Relaxed point defects in SiC (P3m1)

Each is one defect in a periodic cell, named by the atoms that it adds and removes. Nearby atoms may have rearranged, and its site needn't be the most stable one. Unless it was free, the lattice is the bulk crystal's, which may come from another functional.

Mg in place of one Si atom (C90MgSi89, charge +1, atomic moments summing to 0.5 μB), loosely relaxed in r2SCAN:
180
Lattice="9.2341 0 0 4.6171 7.997 0 0 0 25.182" pbc="T T T"
Si 0.001 0 0.002
Si 3.078 0 0.002
Si 1.539 2.665 0.002
Si 4.618 2.666 0.003
Si 7.696 2.666 0.002
Si 6.157 5.33 0.002
Si 9.236 5.332 0.005
Si 12.312 5.332 0.004
Si 10.774 7.995 0.004
C 0.005 0.003 1.887
C 3.084 0.002 1.887
C 6.162 0.002 1.888
C 1.544 2.669 1.887
C 4.622 2.668 1.887
C 7.7 2.668 1.886
C 3.083 5.335 1.888
C 6.161 5.334 1.886
C 9.24 5.335 1.888
Si 3.085 1.781 2.516
Si 6.163 1.782 2.517
Si 9.241 1.781 2.516
Si 4.624 4.447 2.517
Si 7.702 4.447 2.516
Si 10.78 4.447 2.517
Si 6.163 7.112 2.516
Si 9.241 7.113 2.517
Si 12.32 7.113 2.517
C 3.09 1.784 4.407
C 6.168 1.784 4.407
C 9.246 1.784 4.407
C 4.629 4.45 4.407
C 7.707 4.45 4.407
C 10.785 4.45 4.408
C 6.168 7.115 4.407
C 9.246 7.116 4.408
C 12.324 7.116 4.408
Si 0.009 0.004 5.029
Si 3.087 0.005 5.029
Si 6.165 0.005 5.03
Si 1.548 2.67 5.029
Si 4.626 2.67 5.029
Si 7.704 2.67 5.029
Si 3.087 5.335 5.029
Si 6.165 5.335 5.029
Si 9.243 5.336 5.029
C 0.008 0.002 6.915
C 3.086 0.002 6.915
C 6.164 0.003 6.915
C 1.547 2.668 6.914
C 4.625 2.668 6.915
C 7.702 2.668 6.915
C 3.086 5.333 6.915
C 6.164 5.333 6.914
C 9.241 5.334 6.915
Si 1.544 0.889 7.541
Si 4.621 0.889 7.542
Si 7.7 0.889 7.541
Si 3.083 3.553 7.542
Si 6.161 3.554 7.542
Si 9.239 3.553 7.541
Si 4.622 6.22 7.541
Si 7.699 6.22 7.541
Si 10.778 6.22 7.541
C 1.541 0.886 9.436
C 4.618 0.887 9.436
C 7.698 0.887 9.436
C 3.08 3.55 9.436
C 6.158 3.552 9.438
C 9.236 3.55 9.436
C 4.62 6.217 9.436
C 7.696 6.218 9.436
C 10.775 6.217 9.435
Si 6.161 0.002 10.049
Si 3.085 5.33 10.049
Si 9.238 5.33 10.049
Si 0.005 0 10.053
Si 3.083 0 10.054
Si 1.544 2.665 10.054
Si 4.622 2.666 10.055
Si 7.7 2.665 10.055
Si 6.161 5.331 10.056
C 0.005 0 11.946
C 3.083 0 11.946
C 6.161 0.004 11.937
C 1.544 2.666 11.946
C 4.623 2.666 11.949
C 7.699 2.666 11.949
C 3.086 5.33 11.937
C 6.161 5.331 11.949
C 9.236 5.33 11.937
Si 3.087 1.78 12.57
Si 6.163 1.78 12.574
Si 9.239 1.78 12.569
Si 4.625 4.444 12.573
Si 7.702 4.445 12.574
Si 10.78 4.451 12.556
Si 6.163 7.108 12.569
Si 9.247 7.107 12.556
Si 12.315 7.107 12.556
C 10.782 4.465 14.448
C 9.259 7.102 14.447
C 12.307 7.104 14.448
C 3.089 1.782 14.473
C 6.166 1.781 14.478
C 9.242 1.781 14.473
C 4.626 4.447 14.477
C 7.704 4.447 14.478
C 6.165 7.11 14.473
Si 6.165 0.001 15.087
Si 4.625 2.668 15.101
Si 7.702 2.668 15.101
Si 10.781 2.682 15.064
Si 3.085 5.335 15.089
Si 6.163 5.333 15.102
Si 9.242 5.334 15.092
Si 4.614 7.993 15.071
Si 7.717 7.991 15.064
C 10.773 2.891 16.91
C 7.886 7.883 16.909
C 13.682 7.896 16.916
C 4.622 2.668 16.998
C 7.695 2.666 16.997
C 6.157 5.329 16.997
C 9.239 5.333 16.989
C 12.305 5.334 16.986
C 10.773 7.986 16.985
Mg 1.554 0.898 17.645
Si 4.631 0.904 17.643
Si 7.688 0.901 17.64
Si 3.1 3.558 17.642
Si 6.157 3.553 17.634
Si 9.218 3.566 17.636
Si 4.624 6.203 17.638
Si 7.698 6.197 17.635
Si 10.77 6.215 17.632
C 4.615 0.887 19.522
C 7.692 0.887 19.52
C 3.078 3.551 19.523
C 6.154 3.551 19.52
C 9.231 3.552 19.521
C 4.616 6.216 19.519
C 7.693 6.217 19.52
C 10.771 6.217 19.515
C 1.538 0.888 19.728
Si 3.077 1.775 20.181
Si 6.152 1.773 20.159
Si 9.226 1.775 20.177
Si 4.614 4.437 20.159
Si 7.689 4.438 20.158
Si 10.768 4.438 20.154
Si 6.153 7.1 20.175
Si 9.229 7.103 20.154
Si 12.307 7.103 20.152
C 6.149 1.77 22.047
C 4.609 4.436 22.047
C 7.688 4.436 22.047
C 10.766 4.435 22.046
C 9.226 7.102 22.046
C 12.305 7.101 22.045
C 3.082 1.777 22.076
C 9.214 1.777 22.075
C 6.149 7.088 22.073
Si 1.534 0.884 22.671
Si 4.618 0.883 22.68
Si 7.685 0.883 22.679
Si 6.151 3.549 22.674
Si 3.076 3.555 22.68
Si 9.227 3.554 22.679
Si 4.609 6.211 22.678
Si 7.693 6.211 22.679
Si 10.769 6.215 22.671
C 1.537 0.886 24.56
C 4.617 0.885 24.563
C 7.692 0.885 24.562
C 3.076 3.554 24.563
C 6.154 3.551 24.557
C 9.233 3.554 24.562
C 4.614 6.217 24.562
C 7.695 6.216 24.562
C 10.772 6.217 24.557

Mg in place of one Si atom (C90MgSi89, atomic moments summing to 1.1 μB), relaxed in r2SCAN:
180
Lattice="9.2341 0 0 4.6171 7.997 0 0 0 25.182" pbc="T T T"
Si 0.004 0.002 0.029
Si 3.064 0 0.023
Si 1.532 2.654 0.022
Si 4.612 2.663 0.001
Si 7.693 2.663 0.001
Si 6.153 5.331 0.002
Si 9.231 5.329 0.006
Si 12.307 5.33 0.008
Si 10.769 7.992 0.008
C 4.613 2.664 1.89
C 7.693 2.664 1.89
C 10.77 2.679 1.916
C 6.153 5.331 1.891
C 9.233 5.331 1.895
C 12.307 5.331 1.896
C 7.704 7.988 1.916
C 10.77 7.993 1.896
C 13.835 7.988 1.919
Si 3.076 1.777 2.527
Si 6.155 1.777 2.523
Si 9.234 1.777 2.528
Si 4.616 4.444 2.523
Si 7.695 4.444 2.522
Si 10.772 4.448 2.534
Si 6.155 7.11 2.528
Si 9.237 7.107 2.535
Si 12.308 7.107 2.536
C 3.08 1.78 4.422
C 6.158 1.779 4.418
C 9.235 1.78 4.422
C 4.618 4.445 4.418
C 7.697 4.445 4.417
C 10.775 4.449 4.426
C 6.158 7.11 4.422
C 9.239 7.109 4.426
C 12.311 7.109 4.428
Si 3.078 -0.001 5.042
Si 6.155 0 5.046
Si 9.232 0 5.042
Si 4.616 2.666 5.041
Si 7.694 2.666 5.041
Si 10.772 2.667 5.041
Si 6.155 5.331 5.041
Si 9.233 5.331 5.045
Si 12.311 5.331 5.046
C -0.001 0 6.929
C 3.078 0 6.929
C 6.156 0.001 6.931
C 1.539 2.666 6.929
C 4.617 2.666 6.929
C 7.694 2.666 6.928
C 3.078 5.331 6.931
C 6.155 5.331 6.928
C 9.233 5.331 6.931
Si 1.536 0.887 7.557
Si 4.614 0.887 7.558
Si 7.693 0.887 7.558
Si 3.076 3.552 7.558
Si 6.154 3.553 7.558
Si 9.231 3.552 7.558
Si 4.615 6.218 7.558
Si 7.692 6.218 7.558
Si 10.77 6.218 7.559
C 1.536 0.887 9.45
C 4.614 0.887 9.451
C 7.692 0.887 9.451
C 3.075 3.552 9.451
C 6.153 3.552 9.451
C 9.231 3.552 9.451
C 4.614 6.218 9.451
C 7.692 6.218 9.451
C 10.77 6.218 9.451
Si 0.001 0.001 10.072
Si 3.078 0.001 10.072
Si 6.156 0.001 10.073
Si 1.539 2.666 10.072
Si 4.617 2.666 10.073
Si 7.695 2.666 10.072
Si 3.078 5.332 10.073
Si 6.156 5.332 10.072
Si 9.234 5.332 10.071
C 0.003 0.003 11.958
C 3.08 0.003 11.958
C 6.159 0.002 11.959
C 1.541 2.668 11.958
C 4.619 2.668 11.959
C 7.698 2.668 11.958
C 3.08 5.334 11.959
C 6.159 5.334 11.958
C 9.237 5.334 11.958
Si 3.083 1.782 12.587
Si 6.161 1.783 12.586
Si 9.239 1.782 12.587
Si 4.623 4.448 12.587
Si 7.7 4.448 12.586
Si 10.778 4.447 12.586
Si 6.161 7.113 12.587
Si 9.238 7.114 12.586
Si 12.318 7.114 12.586
C 3.087 1.785 14.481
C 6.165 1.785 14.479
C 9.243 1.785 14.48
C 10.783 4.449 14.479
C 4.626 4.451 14.479
C 7.704 4.451 14.479
C 6.165 7.116 14.48
C 9.242 7.117 14.479
C 12.323 7.117 14.479
Si 0.008 0.007 15.102
Si 3.083 0.006 15.102
Si 6.163 0.005 15.098
Si 1.545 2.67 15.102
Si 4.624 2.672 15.101
Si 7.701 2.672 15.101
Si 3.084 5.338 15.098
Si 6.162 5.336 15.101
Si 9.241 5.338 15.097
C 0.008 0.006 16.992
C 3.082 0.005 16.992
C 6.162 0.002 16.982
C 1.544 2.669 16.992
C 4.623 2.671 16.989
C 7.7 2.671 16.989
C 3.082 5.338 16.982
C 6.161 5.336 16.99
C 9.242 5.338 16.981
Si 1.542 0.891 17.624
Si 4.624 0.888 17.606
Si 7.696 0.889 17.607
Si 3.08 3.562 17.606
Si 6.159 3.557 17.615
Si 9.237 3.562 17.608
Si 4.616 6.221 17.608
Si 7.702 6.22 17.608
Si 10.776 6.223 17.612
C 1.54 0.889 19.536
C 4.628 0.882 19.487
C 7.689 0.883 19.49
C 3.077 3.567 19.487
C 6.157 3.555 19.507
C 9.236 3.567 19.488
C 4.609 6.218 19.49
C 7.706 6.216 19.489
C 10.775 6.222 19.504
Si 3.105 1.793 20.11
Si 6.156 1.774 20.13
Si 9.207 1.796 20.12
Si 4.614 4.444 20.131
Si 7.695 4.443 20.135
Si 10.771 4.442 20.13
Si 6.158 7.075 20.123
Si 9.232 7.107 20.13
Si 12.311 7.107 20.133
C 6.15 1.775 22.03
C 3.263 1.885 21.952
C 9.041 1.888 21.959
C 4.613 4.437 22.031
C 7.689 4.438 22.033
C 10.766 4.439 22.031
C 6.155 6.883 21.96
C 9.228 7.102 22.032
C 12.305 7.103 22.035
Mg 1.528 0.879 22.639
Si 4.625 0.869 22.68
Si 7.683 0.874 22.679
Si 3.068 3.571 22.678
Si 6.155 3.554 22.666
Si 9.224 3.566 22.672
Si 4.602 6.214 22.678
Si 7.699 6.204 22.671
Si 10.768 6.217 22.665
C 4.609 0.88 24.561
C 7.689 0.88 24.563
C 6.15 3.55 24.554
C 3.067 3.55 24.561
C 9.231 3.551 24.56
C 4.608 6.218 24.563
C 7.691 6.217 24.56
C 10.767 6.215 24.555
C 1.53 0.882 24.728

Mg in place of one Si atom (C90MgSi89, charge +2), relaxed in r2SCAN:
180
Lattice="9.2341 0 0 4.6171 7.997 0 0 0 25.182" pbc="T T T"
Si 0.001 0.002 0.003
Si 3.079 0.001 0.005
Si 6.157 0 0.006
Si 4.62 2.668 0.008
Si 7.696 2.669 0.004
Si 10.774 2.668 0.005
Si 6.158 5.332 0.004
Si 9.237 5.334 0.007
Si 12.312 5.334 0.005
C 0.011 0.007 1.889
C 3.089 0.006 1.891
C 6.168 0.007 1.89
C 1.549 2.673 1.891
C 4.627 2.672 1.891
C 7.705 2.673 1.888
C 3.089 5.339 1.89
C 6.167 5.338 1.888
C 9.245 5.339 1.89
Si 3.088 1.784 2.52
Si 6.166 1.785 2.52
Si 9.243 1.784 2.518
Si 4.628 4.45 2.52
Si 7.706 4.45 2.519
Si 10.783 4.45 2.519
Si 6.166 7.115 2.518
Si 9.244 7.115 2.52
Si 12.323 7.116 2.518
C 3.094 1.787 4.411
C 6.172 1.788 4.41
C 9.25 1.788 4.41
C 4.633 4.453 4.41
C 7.711 4.453 4.409
C 10.79 4.453 4.41
C 6.172 7.118 4.41
C 9.25 7.119 4.411
C 12.328 7.119 4.41
Si 0.013 0.008 5.029
Si 3.091 0.008 5.03
Si 6.169 0.009 5.031
Si 1.552 2.673 5.03
Si 4.63 2.674 5.031
Si 7.707 2.674 5.031
Si 3.092 5.339 5.03
Si 6.169 5.338 5.03
Si 9.247 5.339 5.03
C 0.01 0.005 6.916
C 3.088 0.005 6.916
C 6.166 0.005 6.917
C 1.549 2.67 6.916
C 4.627 2.671 6.916
C 7.704 2.671 6.916
C 3.088 5.336 6.916
C 6.166 5.336 6.916
C 9.244 5.336 6.917
Si 1.546 0.891 7.542
Si 4.624 0.892 7.542
Si 7.703 0.892 7.542
Si 3.086 3.556 7.542
Si 6.163 3.557 7.544
Si 9.241 3.556 7.542
Si 4.625 6.222 7.542
Si 7.701 6.222 7.542
Si 10.781 6.223 7.541
C 1.54 0.887 9.438
C 4.617 0.888 9.436
C 7.698 0.887 9.436
C 3.079 3.55 9.436
C 6.157 3.552 9.439
C 9.235 3.55 9.436
C 4.619 6.219 9.437
C 7.695 6.218 9.437
C 10.774 6.218 9.435
Si 6.159 0.002 10.048
Si 3.083 5.33 10.048
Si 9.236 5.33 10.047
Si 0.004 0 10.053
Si 3.082 0 10.054
Si 1.542 2.665 10.054
Si 4.62 2.666 10.056
Si 7.698 2.666 10.056
Si 6.159 5.331 10.056
C 6.156 0.004 11.936
C 1.539 2.663 11.947
C 4.617 2.664 11.95
C 7.695 2.664 11.95
C 3.082 5.326 11.936
C 6.156 5.329 11.95
C 9.231 5.327 11.934
C 4.618 7.996 11.947
C 7.695 7.996 11.947
Si 3.082 1.778 12.573
Si 6.157 1.779 12.573
Si 9.234 1.78 12.571
Si 4.62 4.442 12.573
Si 7.697 4.443 12.572
Si 10.773 4.448 12.556
Si 6.159 7.105 12.57
Si 9.241 7.102 12.554
Si 12.307 7.103 12.551
C 10.774 4.462 14.446
C 9.253 7.098 14.443
C 12.291 7.096 14.443
C 3.081 1.779 14.476
C 6.158 1.782 14.477
C 9.234 1.782 14.476
C 4.621 4.443 14.477
C 7.699 4.445 14.477
C 6.16 7.107 14.475
Si 6.153 0.003 15.084
Si 4.616 2.665 15.103
Si 7.695 2.667 15.102
Si 10.777 2.679 15.082
Si 3.078 5.327 15.088
Si 6.157 5.331 15.102
Si 9.238 5.333 15.097
Si 7.711 7.993 15.076
Si 13.84 7.991 15.056
C 10.761 2.865 16.922
C 7.867 7.882 16.916
C 13.625 7.866 16.898
C 4.613 2.666 16.999
C 7.689 2.668 16.997
C 6.153 5.326 16.997
C 9.232 5.33 16.99
C 12.292 5.33 16.983
C 10.761 7.978 16.981
Mg 1.543 0.891 17.642
Si 4.608 0.907 17.649
Si 3.081 3.543 17.644
Si 6.149 3.551 17.636
Si 9.226 3.564 17.633
Si 7.699 6.204 17.634
Si 10.759 6.21 17.64
Si 7.673 0.916 17.653
Si 4.622 6.186 17.65
C 4.607 0.888 19.526
C 7.688 0.888 19.525
C 3.071 3.55 19.525
C 6.149 3.552 19.521
C 9.227 3.555 19.52
C 4.611 6.216 19.524
C 7.69 6.216 19.519
C 10.766 6.217 19.519
C 1.531 0.888 19.733
Si 3.07 1.776 20.19
Si 6.144 1.776 20.161
Si 9.22 1.783 20.174
Si 4.608 4.435 20.161
Si 7.686 4.438 20.158
Si 10.763 4.438 20.158
Si 6.151 7.095 20.173
Si 9.224 7.103 20.158
Si 12.301 7.103 20.155
C 6.148 1.772 22.048
C 4.609 4.439 22.048
C 7.686 4.438 22.046
C 10.765 4.438 22.049
C 9.226 7.104 22.049
C 12.305 7.104 22.046
C 3.081 1.779 22.086
C 9.217 1.78 22.074
C 6.149 7.093 22.074
Si 1.531 0.885 22.674
Si 4.616 0.884 22.684
Si 7.681 0.883 22.678
Si 3.073 3.557 22.684
Si 6.15 3.551 22.676
Si 9.225 3.557 22.68
Si 4.605 6.212 22.677
Si 7.692 6.212 22.68
Si 10.767 6.217 22.674
C 1.541 0.89 24.565
C 4.62 0.888 24.568
C 7.696 0.89 24.562
C 3.079 3.557 24.568
C 6.156 3.555 24.558
C 9.235 3.558 24.564
C 4.619 6.221 24.562
C 7.698 6.22 24.564
C 10.775 6.221 24.559
